Relaxed surfaces of TiMoN2 (Imm2)

Miller indices refer to the conventional cell with roughly a = 2.9 Å, b = 5.5 Å, c = 4.9 Å. A slab's termination, or an adsorbate's site, needn't be the most stable one. Unless it was free, the lattice is the bulk crystal's, which may come from another functional.

A (001) slab (6 Mo, 12 N and 6 Ti atoms), relaxed in r2SCAN with the first 8 atoms held:
24
Lattice="2.8431 0 0 0 5.544 0 0 0 27.9418" pbc="T T F"
N 0 1.371 12.306
N 0 4.173 12.306
Mo 1.422 0 13.107
Ti 1.422 2.772 13.157
N 1.422 1.401 14.785
N 1.422 4.143 14.785
Ti 0 0 15.635
Mo 0 2.772 15.585
N 0 1.342 7.516
N 0 4.202 7.516
Mo 1.422 0 8.117
Ti 1.422 2.772 8.111
N 1.422 1.4 9.83
N 1.422 4.144 9.83
Mo 0 2.772 10.618
Ti 0 0 10.671
N 0 1.371 17.268
N 0 4.173 17.268
Mo 1.422 0 18.072
Ti 1.422 2.772 18.116
N 1.422 1.379 19.785
N 1.422 4.165 19.785
Ti 0 0 20.526
Mo 0 2.772 20.524

A (011) slab (4 Mo, 8 N and 4 Ti atoms), relaxed in r2SCAN with the first 8 atoms held:
16
Lattice="2.8431 0 0 1.4215 3.7182 0 0 0 27.9117" pbc="T T F"
Ti 1.422 0.398 11.045
N 2.843 2.01 11.345
Mo 1.422 2.498 12.855
N 1.422 0.336 13.172
Ti 2.843 0.813 14.74
N 1.422 2.425 15.04
Mo 2.843 2.913 16.55
N 2.843 0.75 16.867
Ti 1.422 3.714 7.429
N 1.422 1.621 7.64
Mo 2.843 2.076 9.156
N 1.422 3.643 9.462
Ti 1.422 1.232 18.437
N 2.843 2.837 18.72
Mo 1.422 3.366 20.216
N 1.422 1.088 20.498

A (101) slab (6 Mo, 12 N and 6 Ti atoms), relaxed in r2SCAN with the first 8 atoms held:
24
Lattice="3.9807 0 0 0.1201 3.9789 0 0 0 27.8654" pbc="T T F"
Mo 0.004 0.004 12.282
Ti 2.086 2.024 12.307
N 2.024 0.011 13.117
N 0.073 2.023 13.117
Mo 3.09 2.998 14.748
Ti 1.07 1.039 14.773
N 3.038 1.038 15.583
N 1.129 3.005 15.583
Mo 2.04 1.979 7.364
Ti 0.012 0.012 7.452
N 1.995 0.005 8.151
N 0.066 1.994 8.151
Mo 1.016 0.986 9.805
Ti 3.101 3.009 9.842
N 3.038 0.993 10.644
N 1.084 3.007 10.644
Ti 0.045 0.044 17.245
Mo 2.07 2.009 17.224
N 2.002 0.061 18.041
N 0.121 1.999 18.041
Mo 1.083 1.051 19.694
Ti 3.125 3.032 19.856
N 3.067 1.037 20.348
N 1.129 3.035 20.348

A (013) slab (7 Mo, 14 N and 7 Ti atoms), relaxed in r2SCAN with the first 10 atoms held:
28
Lattice="2.8431 0 0 1.4215 8.6773 0 0 0 25.3587" pbc="T T F"
Ti 2.843 3.89 10.932
N 1.422 8.104 11.299
Mo 2.843 6.561 11.676
N 2.843 2.112 12.1
Ti 1.422 0.526 12.515
N 2.843 4.739 12.883
Mo 1.422 3.197 13.259
N 2.843 7.425 13.683
Ti 1.422 5.839 14.098
N 1.422 1.375 14.466
N 2.843 3.37 7.543
Ti 1.422 2.027 7.915
N 2.843 6.066 8.293
Mo 1.422 4.623 8.511
N 1.422 0.23 8.907
Ti 1.422 7.25 9.275
N 1.422 2.797 9.771
Mo 2.843 1.232 10.125
N 1.422 5.471 10.52
Mo 1.422 8.505 14.849
N 1.422 4.075 15.255
Ti 2.843 2.471 15.637
N 1.422 6.678 16.135
Mo 2.843 5.107 16.454
N 2.843 0.687 16.872
Ti 2.843 7.857 17.178
N 2.843 3.292 17.538
Mo 1.422 1.904 17.898

A (121) slab (7 Mo, 14 N and 7 Ti atoms), relaxed in r2SCAN with the first 12 atoms held:
28
Lattice="3.9807 0 0 1.9105 5.3257 0 0 0 26.0816" pbc="T T F"
N 2.105 2.316 11.035
N 5.029 4.971 11.055
Mo 4.065 3.092 11.343
Ti 1.151 0.395 11.362
N 4.134 1.557 12.898
N 3.12 4.229 12.878
Ti 2.166 2.307 13.204
Mo 5.081 5.004 13.185
N 2.225 0.815 14.72
N 5.149 3.47 14.74
Mo 4.185 1.591 15.028
Ti 3.182 4.22 15.047
N 2.894 1.093 7.436
N 1.839 3.77 7.438
Ti 1.031 1.909 7.694
Mo 4.024 4.602 7.698
N 1.081 0.402 9.198
N 4.016 3.055 9.213
Mo 3.032 1.173 9.49
Ti 2.046 3.8 9.503
N 0.285 0.058 16.585
N 3.249 2.731 16.587
Ti 2.281 0.81 16.885
Mo 5.204 3.5 16.883
N 1.322 1.98 18.407
N 4.301 4.676 18.407
Mo 0.331 0.107 18.641
Ti 3.304 2.707 18.647
